Relaxed structures from a DFT study of MoCl5 adsorbed on Mo(110) precovered with 3.6 C2H5 per nm²

They can include metastable forms and reference structures, such as a clean host or a free molecule. Learned potentials proposed many of the starting structures, and made any amorphous part.

A slab (C8Cl5H20Mo65), relaxed in rev-vdW-DF2 with the first 32 atoms held:
98
Lattice="10.9074 0 0 -3.6358 10.2836 0 0 0 25" pbc="T T F"
Mo 0 0 6
Mo 2.727 0 6
Mo 5.454 0 6
Mo 8.181 0 6
Mo -0.909 2.571 6
Mo 1.818 2.571 6
Mo 4.545 2.571 6
Mo 7.272 2.571 6
Mo -1.818 5.142 6
Mo 0.909 5.142 6
Mo 3.636 5.142 6
Mo 6.363 5.142 6
Mo -2.727 7.713 6
Mo 0 7.713 6
Mo 2.727 7.713 6
Mo 5.454 7.713 6
Mo 0.909 1.285 8.226
Mo 3.636 1.285 8.226
Mo 6.363 1.285 8.226
Mo 9.089 1.285 8.226
Mo 0 3.856 8.226
Mo 2.727 3.856 8.226
Mo 5.454 3.856 8.226
Mo 8.181 3.856 8.226
Mo -0.909 6.427 8.226
Mo 1.818 6.427 8.226
Mo 4.545 6.427 8.226
Mo 7.272 6.427 8.226
Mo -1.818 8.998 8.226
Mo 0.909 8.998 8.226
Mo 3.636 8.998 8.226
Mo 6.363 8.998 8.226
Mo 6.36 5.148 10.421
Mo 4.564 10.268 10.432
Mo 2.762 0.011 10.457
Mo -0.901 2.572 10.46
Mo 1.812 2.577 10.459
Mo 4.545 2.576 10.465
Mo 7.284 2.556 10.453
Mo 0.894 5.144 10.488
Mo 3.631 5.137 10.458
Mo 9.075 5.155 10.501
Mo -0.031 7.736 10.472
Mo 2.721 7.715 10.479
Mo 5.469 7.7 10.469
Mo 8.178 7.713 10.453
Mo -3.615 10.278 10.476
Mo 1.832 10.264 10.47
Mo 0.93 1.287 12.604
Mo 3.707 1.343 12.557
Mo 6.409 1.326 12.621
Mo 9.116 1.272 12.605
Mo 5.489 3.796 12.568
Mo 8.164 3.872 12.577
Mo 4.518 6.321 12.594
Mo 1.723 6.428 12.574
Mo 3.611 8.994 12.615
Mo -0.065 3.799 12.716
Mo 2.67 3.917 12.695
Mo 7.195 6.395 12.74
Mo -1.798 9.021 12.662
Mo 6.321 8.958 12.675
Mo -0.977 6.491 12.75
Mo 1.019 8.973 12.767
C 5.384 2.228 14.439
C 9.324 2.932 14.363
C 2.949 5.561 14.366
H 5.155 3.348 14.509
H 0.183 9.302 14.534
H 4.355 1.795 14.632
H 9.023 1.859 14.606
H 0.573 3.613 14.626
H 3.893 6.14 14.623
H 2.85 3.303 14.693
H 8.452 3.527 14.749
H 2.117 6.232 14.714
C 2.435 8.899 14.665
Cl 1.646 0.228 14.783
Mo -2.778 8.021 14.845
H 3.176 9.691 14.885
H 2.822 7.968 15.092
Cl 5.994 9.216 15.094
C -0.359 3.267 15.204
C 2.918 4.308 15.242
Cl 6.893 5.953 15.156
Cl -0.83 6.52 15.179
C 1.092 9.254 15.256
H 6.772 1.062 15.746
C 6.199 2.001 15.736
H 0.018 2.379 15.732
H 1.055 10.241 15.729
H 3.832 4.215 15.845
H 6.918 2.82 15.872
H -0.56 4.082 15.912
H 2.05 4.307 15.915
H 0.73 8.496 15.964
H 5.545 1.994 16.625
Cl -2.507 8.367 17.22

A slab (C8Cl5H20Mo65), relaxed in rev-vdW-DF2 with the first 32 atoms held:
98
Lattice="10.9074 0 0 -3.6358 10.2836 0 0 0 25" pbc="T T F"
Mo 0 0 6
Mo 2.727 0 6
Mo 5.454 0 6
Mo 8.181 0 6
Mo -0.909 2.571 6
Mo 1.818 2.571 6
Mo 4.545 2.571 6
Mo 7.272 2.571 6
Mo -1.818 5.142 6
Mo 0.909 5.142 6
Mo 3.636 5.142 6
Mo 6.363 5.142 6
Mo -2.727 7.713 6
Mo 0 7.713 6
Mo 2.727 7.713 6
Mo 5.454 7.713 6
Mo 0.909 1.285 8.226
Mo 3.636 1.285 8.226
Mo 6.363 1.285 8.226
Mo 9.089 1.285 8.226
Mo 0 3.856 8.226
Mo 2.727 3.856 8.226
Mo 5.454 3.856 8.226
Mo 8.181 3.856 8.226
Mo -0.909 6.427 8.226
Mo 1.818 6.427 8.226
Mo 4.545 6.427 8.226
Mo 7.272 6.427 8.226
Mo -1.818 8.998 8.226
Mo 0.909 8.998 8.226
Mo 3.636 8.998 8.226
Mo 6.363 8.998 8.226
Mo 3.624 5.145 10.447
Mo 6.374 5.116 10.411
Mo -2.717 7.717 10.437
Mo -3.605 10.263 10.444
Mo 2.748 0.016 10.463
Mo 8.19 0.002 10.454
Mo 1.788 2.593 10.477
Mo 4.538 2.575 10.481
Mo 7.27 2.564 10.463
Mo 9.993 2.578 10.497
Mo 0.893 5.129 10.505
Mo 9.073 5.141 10.491
Mo -0.01 7.732 10.495
Mo 2.714 7.72 10.451
Mo 5.468 7.7 10.456
Mo 1.829 10.268 10.456
Mo 3.686 1.291 12.512
Mo 4.533 6.398 12.533
Mo 9.123 1.206 12.559
Mo 0.913 1.317 12.649
Mo 5.38 3.843 12.563
Mo 1.855 6.442 12.619
Mo 7.227 6.386 12.643
Mo 3.627 8.931 12.606
Mo 6.44 1.282 12.686
Mo -0.006 3.825 12.703
Mo 8.127 3.861 12.667
Mo -0.923 6.486 12.693
Mo -1.817 9.03 12.687
Mo 0.965 9.027 12.703
Mo 6.345 8.953 12.667
Mo 2.76 3.917 12.787
C 7.97 1.941 14.395
C 2.155 8.175 14.429
C 1.114 2.983 14.451
H 5.808 1.247 14.641
H 5.317 3.648 14.595
C 4.191 3.788 14.644
H 0.44 9.637 14.578
H 8.889 1.355 14.696
H 1.293 1.921 14.73
H 8.207 2.975 14.728
H -0.841 4.036 14.673
H 2.055 7.085 14.71
H 3.207 8.435 14.721
H 2.054 3.489 14.768
Mo 7.998 7.665 14.805
Cl 7.279 5.262 14.892
Cl -2.019 9.932 15.027
H 3.914 2.837 15.142
Cl -0.787 6.54 15.125
Cl 5.835 8.859 15.075
C 6.79 1.434 15.212
H 4.329 5.919 15.184
C 1.168 9.009 15.22
C -0.03 3.524 15.286
C 3.977 4.961 15.615
H 7.035 0.482 15.701
H -0.558 2.715 15.812
H 0.492 8.414 15.841
H 1.657 9.771 15.834
H 2.915 5.098 15.873
H 6.474 2.167 15.971
H 0.283 4.296 15.999
H 4.534 4.82 16.558
Cl 7.884 7.569 17.227

A slab (C8Cl5H20Mo65, net moment 0.6 μB), relaxed in rev-vdW-DF2 with the first 32 atoms held:
98
Lattice="10.9074 0 0 -3.6358 10.2836 0 0 0 25" pbc="T T F"
Mo 0 0 6
Mo 2.727 0 6
Mo 5.454 0 6
Mo 8.181 0 6
Mo -0.909 2.571 6
Mo 1.818 2.571 6
Mo 4.545 2.571 6
Mo 7.272 2.571 6
Mo -1.818 5.142 6
Mo 0.909 5.142 6
Mo 3.636 5.142 6
Mo 6.363 5.142 6
Mo -2.727 7.713 6
Mo 0 7.713 6
Mo 2.727 7.713 6
Mo 5.454 7.713 6
Mo 0.909 1.285 8.226
Mo 3.636 1.285 8.226
Mo 6.363 1.285 8.226
Mo 9.089 1.285 8.226
Mo 0 3.856 8.226
Mo 2.727 3.856 8.226
Mo 5.454 3.856 8.226
Mo 8.181 3.856 8.226
Mo -0.909 6.427 8.226
Mo 1.818 6.427 8.226
Mo 4.545 6.427 8.226
Mo 7.272 6.427 8.226
Mo -1.818 8.998 8.226
Mo 0.909 8.998 8.226
Mo 3.636 8.998 8.226
Mo 6.363 8.998 8.226
Mo 2.741 0.009 10.436
Mo 7.275 2.561 10.433
Mo 6.35 5.119 10.426
Mo 4.541 10.279 10.437
Mo -0.901 2.587 10.454
Mo 1.81 2.589 10.474
Mo 4.532 2.565 10.48
Mo -1.812 5.156 10.479
Mo 0.905 5.15 10.533
Mo 3.606 5.155 10.463
Mo -2.717 7.714 10.451
Mo -0.007 7.719 10.519
Mo 2.722 7.704 10.479
Mo 5.456 7.702 10.465
Mo -3.61 10.275 10.47
Mo 1.833 10.27 10.458
Mo 9.117 1.301 12.534
Mo 5.451 3.843 12.537
Mo 0.928 1.288 12.569
Mo 3.691 1.304 12.598
Mo 8.149 3.826 12.59
Mo 4.557 6.412 12.608
Mo 7.237 6.412 12.646
Mo 3.665 8.967 12.593
Mo 0.892 9.072 12.603
Mo 6.407 1.339 12.694
Mo -0.062 3.843 12.703
Mo 2.772 3.829 12.749
Mo 1.825 6.452 12.707
Mo 6.395 8.996 12.66
Mo -1.806 9.063 12.748
Mo -1.018 6.447 12.777
C -0.382 2.041 14.332
C 6.69 2.963 14.375
C 2.151 8.248 14.362
H 6.878 0.691 14.57
H 9.527 1.557 14.562
C 2.98 2.371 14.587
H 7.641 3.558 14.602
H 3.11 4.638 14.596
H 3.11 8.778 14.648
H 0.319 1.24 14.686
H 1.711 6.048 14.736
H 1.35 8.977 14.7
H 3.847 1.687 14.79
H 5.902 3.615 14.803
H 0.136 4.198 14.784
Cl 5.819 6.099 14.805
Mo 7.794 7.688 14.87
H 2.107 1.868 15.009
Cl 5.897 9.252 15.062
C 6.728 1.661 15.178
Cl -1.133 6.313 15.22
C 2.075 7.004 15.244
Cl -1.531 9.48 15.178
C -0.265 3.251 15.258
C 3.186 3.71 15.272
H -1.224 3.542 15.705
H 4.184 3.831 15.714
H 3.051 6.761 15.685
H 5.818 1.508 15.774
H 7.603 1.612 15.846
H 1.32 7.125 16.035
H 0.455 3.057 16.069
H 2.433 3.898 16.052
Cl 7.545 7.427 17.265

A slab (C8Cl5H20Mo65), relaxed in rev-vdW-DF2 with the first 32 atoms held:
98
Lattice="10.9074 0 0 -3.6358 10.2836 0 0 0 25" pbc="T T F"
Mo 0 0 6
Mo 2.727 0 6
Mo 5.454 0 6
Mo 8.181 0 6
Mo -0.909 2.571 6
Mo 1.818 2.571 6
Mo 4.545 2.571 6
Mo 7.272 2.571 6
Mo -1.818 5.142 6
Mo 0.909 5.142 6
Mo 3.636 5.142 6
Mo 6.363 5.142 6
Mo -2.727 7.713 6
Mo 0 7.713 6
Mo 2.727 7.713 6
Mo 5.454 7.713 6
Mo 0.909 1.285 8.226
Mo 3.636 1.285 8.226
Mo 6.363 1.285 8.226
Mo 9.089 1.285 8.226
Mo 0 3.856 8.226
Mo 2.727 3.856 8.226
Mo 5.454 3.856 8.226
Mo 8.181 3.856 8.226
Mo -0.909 6.427 8.226
Mo 1.818 6.427 8.226
Mo 4.545 6.427 8.226
Mo 7.272 6.427 8.226
Mo -1.818 8.998 8.226
Mo 0.909 8.998 8.226
Mo 3.636 8.998 8.226
Mo 6.363 8.998 8.226
Mo 2.746 0.021 10.429
Mo 5.464 0.003 10.433
Mo 8.179 0.003 10.432
Mo 1.795 2.591 10.43
Mo 2.719 7.709 10.446
Mo 8.182 7.699 10.448
Mo -0.91 2.58 10.47
Mo 4.548 2.58 10.486
Mo 7.288 2.566 10.48
Mo 3.615 5.139 10.482
Mo 6.373 5.114 10.459
Mo 9.068 5.145 10.529
Mo 0.893 5.155 10.491
Mo -0.012 7.702 10.482
Mo 5.47 7.688 10.462
Mo -3.624 10.28 10.456
Mo 3.628 1.317 12.537
Mo 3.63 8.967 12.541
Mo 0.943 1.286 12.607
Mo 9.129 1.278 12.586
Mo 0.044 3.828 12.619
Mo 5.411 3.793 12.623
Mo 4.553 6.41 12.553
Mo -1.815 9.019 12.648
Mo 0.926 9.027 12.587
Mo 6.367 8.98 12.638
Mo 6.332 1.2 12.699
Mo 8.166 3.78 12.722
Mo 2.768 3.877 12.701
Mo 7.22 6.392 12.75
Mo 1.821 6.472 12.712
Mo -0.978 6.509 12.771
C 4.878 0.407 14.346
C 3.342 7.361 14.331
C 9.492 2.912 14.377
H 7.069 1.024 14.591
H 9.628 1.827 14.643
H 3.464 8.457 14.582
H 0.976 9.604 14.588
H 3.998 0.956 14.745
H -0.407 3.364 14.657
H 5.048 3.568 14.732
H 7.473 3.841 14.679
C 3.987 3.972 14.663
H 1.464 6.126 14.708
H 4.316 6.942 14.689
Cl 1.636 0.204 14.78
Mo -2.864 8.11 14.851
H 4.108 5.022 14.959
Cl 5.95 9.413 15.029
C 6.093 0.812 15.176
Cl 6.662 6.179 15.175
Cl -0.959 6.588 15.223
C 2.22 6.82 15.213
C 8.411 3.509 15.255
H 3.135 2.217 15.74
H 1.61 7.611 15.667
H 6.431 0.002 15.842
H 5.897 1.711 15.776
C 3.194 3.309 15.805
H 2.153 3.671 15.813
H 8.738 4.403 15.796
H 7.996 2.77 15.956
H 2.613 6.168 16.008
H 3.634 3.562 16.787
Cl -2.659 8.45 17.234

A slab (C8Cl5H20Mo65), relaxed in rev-vdW-DF2 with the first 32 atoms held:
98
Lattice="10.9074 0 0 -3.6358 10.2836 0 0 0 25" pbc="T T F"
Mo 0 0 6
Mo 2.727 0 6
Mo 5.454 0 6
Mo 8.181 0 6
Mo -0.909 2.571 6
Mo 1.818 2.571 6
Mo 4.545 2.571 6
Mo 7.272 2.571 6
Mo -1.818 5.142 6
Mo 0.909 5.142 6
Mo 3.636 5.142 6
Mo 6.363 5.142 6
Mo -2.727 7.713 6
Mo 0 7.713 6
Mo 2.727 7.713 6
Mo 5.454 7.713 6
Mo 0.909 1.285 8.226
Mo 3.636 1.285 8.226
Mo 6.363 1.285 8.226
Mo 9.089 1.285 8.226
Mo 0 3.856 8.226
Mo 2.727 3.856 8.226
Mo 5.454 3.856 8.226
Mo 8.181 3.856 8.226
Mo -0.909 6.427 8.226
Mo 1.818 6.427 8.226
Mo 4.545 6.427 8.226
Mo 7.272 6.427 8.226
Mo -1.818 8.998 8.226
Mo 0.909 8.998 8.226
Mo 3.636 8.998 8.226
Mo 6.363 8.998 8.226
Mo 2.712 0.027 10.401
Mo 6.359 5.13 10.434
Mo 9.063 5.168 10.446
Mo 8.166 7.713 10.439
Mo -0.001 0.013 10.52
Mo 1.818 2.578 10.463
Mo 4.541 2.578 10.465
Mo 7.291 2.555 10.478
Mo 9.999 2.558 10.491
Mo 0.899 5.138 10.453
Mo 3.64 5.155 10.457
Mo -0.014 7.727 10.461
Mo 2.735 7.71 10.452
Mo 5.468 7.704 10.507
Mo 1.84 10.276 10.463
Mo 4.573 10.269 10.494
Mo -0.003 3.939 12.542
Mo 0.903 9.019 12.529
Mo 6.354 1.24 12.64
Mo 3.701 1.302 12.562
Mo 5.407 3.822 12.578
Mo 8.181 3.812 12.616
Mo 4.563 6.363 12.598
Mo 1.814 6.506 12.608
Mo -1.778 9.036 12.639
Mo 0.975 1.296 12.668
Mo 2.649 3.898 12.69
Mo 7.269 6.35 12.722
Mo -0.925 6.471 12.678
Mo 6.375 8.922 12.727
Mo 3.606 8.953 12.7
Mo 9.067 1.368 12.783
C 5.141 2.021 14.403
C 1.189 3.307 14.441
C 3.283 7.213 14.365
H 9.907 0.906 14.531
H 4.003 1.928 14.471
H 5.259 3.152 14.57
H 3.309 4.179 14.624
H 2.384 6.566 14.613
H 3.277 9.498 14.636
C 8.581 2.754 14.679
H 0.278 3.888 14.736
H 0.993 2.272 14.784
H 4.145 6.611 14.777
Mo -2.499 7.806 14.837
H 9.102 3.693 14.934
Cl -1.705 10.234 14.858
H 7.562 2.825 15.073
Cl 7.19 5.726 15.108
Cl -0.388 6.519 15.081
C 2.382 3.855 15.225
C 3.114 8.493 15.179
Cl 6.258 8.815 15.181
C 9.302 1.572 15.267
H 2.086 8.573 15.561
C 5.578 1.377 15.74
H 8.638 0.871 15.786
H 6.652 1.156 15.79
H 2.114 4.763 15.783
H 5.033 0.433 15.881
H 2.783 3.107 15.925
H 10.12 1.848 15.952
H 3.827 8.552 16.014
H 5.341 2.029 16.598
Cl -2.259 8.003 17.241

A slab (C8H20Mo64), relaxed in rev-vdW-DF2 with the first 32 atoms held:
92
Lattice="10.9074 0 0 -3.6358 10.2836 0 0 0 25" pbc="T T F"
Mo 0 0 6
Mo 2.727 0 6
Mo 5.454 0 6
Mo 8.181 0 6
Mo -0.909 2.571 6
Mo 1.818 2.571 6
Mo 4.545 2.571 6
Mo 7.272 2.571 6
Mo -1.818 5.142 6
Mo 0.909 5.142 6
Mo 3.636 5.142 6
Mo 6.363 5.142 6
Mo -2.727 7.713 6
Mo 0 7.713 6
Mo 2.727 7.713 6
Mo 5.454 7.713 6
Mo 0.909 1.285 8.226
Mo 3.636 1.285 8.226
Mo 6.363 1.285 8.226
Mo 9.089 1.285 8.226
Mo 0 3.856 8.226
Mo 2.727 3.856 8.226
Mo 5.454 3.856 8.226
Mo 8.181 3.856 8.226
Mo -0.909 6.427 8.226
Mo 1.818 6.427 8.226
Mo 4.545 6.427 8.226
Mo 7.272 6.427 8.226
Mo -1.818 8.998 8.226
Mo 0.909 8.998 8.226
Mo 3.636 8.998 8.226
Mo 6.363 8.998 8.226
Mo 6.363 5.173 10.428
Mo 4.559 10.277 10.442
Mo -0.905 2.574 10.461
Mo 1.817 2.559 10.467
Mo 4.545 2.572 10.459
Mo 7.28 2.564 10.461
Mo -1.811 5.145 10.47
Mo 0.924 5.127 10.466
Mo 3.639 5.132 10.467
Mo -0.015 7.715 10.453
Mo 2.722 7.715 10.488
Mo 5.448 7.724 10.468
Mo 8.171 7.721 10.464
Mo -0.895 10.265 10.463
Mo 1.819 10.268 10.483
Mo 7.27 10.281 10.468
Mo 0.992 1.25 12.588
Mo 3.667 1.336 12.607
Mo 6.41 1.323 12.615
Mo 9.144 1.267 12.631
Mo 5.497 3.812 12.61
Mo 8.144 3.927 12.584
Mo 4.577 6.325 12.631
Mo -0.944 6.449 12.592
Mo 1.701 6.413 12.587
Mo 7.239 6.443 12.621
Mo -1.831 9.003 12.588
Mo 3.617 9.014 12.643
Mo 6.346 9.004 12.626
Mo -0.058 3.818 12.699
Mo 2.687 3.91 12.687
Mo 0.973 8.958 12.766
C 9.331 2.995 14.333
C 2.966 5.555 14.339
C 5.328 2.18 14.415
H 5.12 3.308 14.503
H 0.094 9.408 14.508
H 4.274 1.762 14.594
H 9.097 1.909 14.608
H 0.566 3.695 14.621
H 3.9 6.16 14.607
H 2.827 3.322 14.745
H 8.406 3.554 14.676
H 2.111 6.224 14.661
C 2.324 8.854 14.676
H 3.056 9.659 14.892
H 2.725 7.932 15.103
C -0.405 3.461 15.191
C 2.932 4.332 15.261
C 0.961 9.167 15.259
C 6.088 1.939 15.742
H 6.49 0.923 15.844
H 6.936 2.633 15.81
H 3.857 4.247 15.849
H -0.646 4.374 15.754
H 0.552 8.318 15.823
H -0.061 2.667 15.873
H 0.933 10.075 15.879
H 2.077 4.374 15.953
H 5.437 2.127 16.616
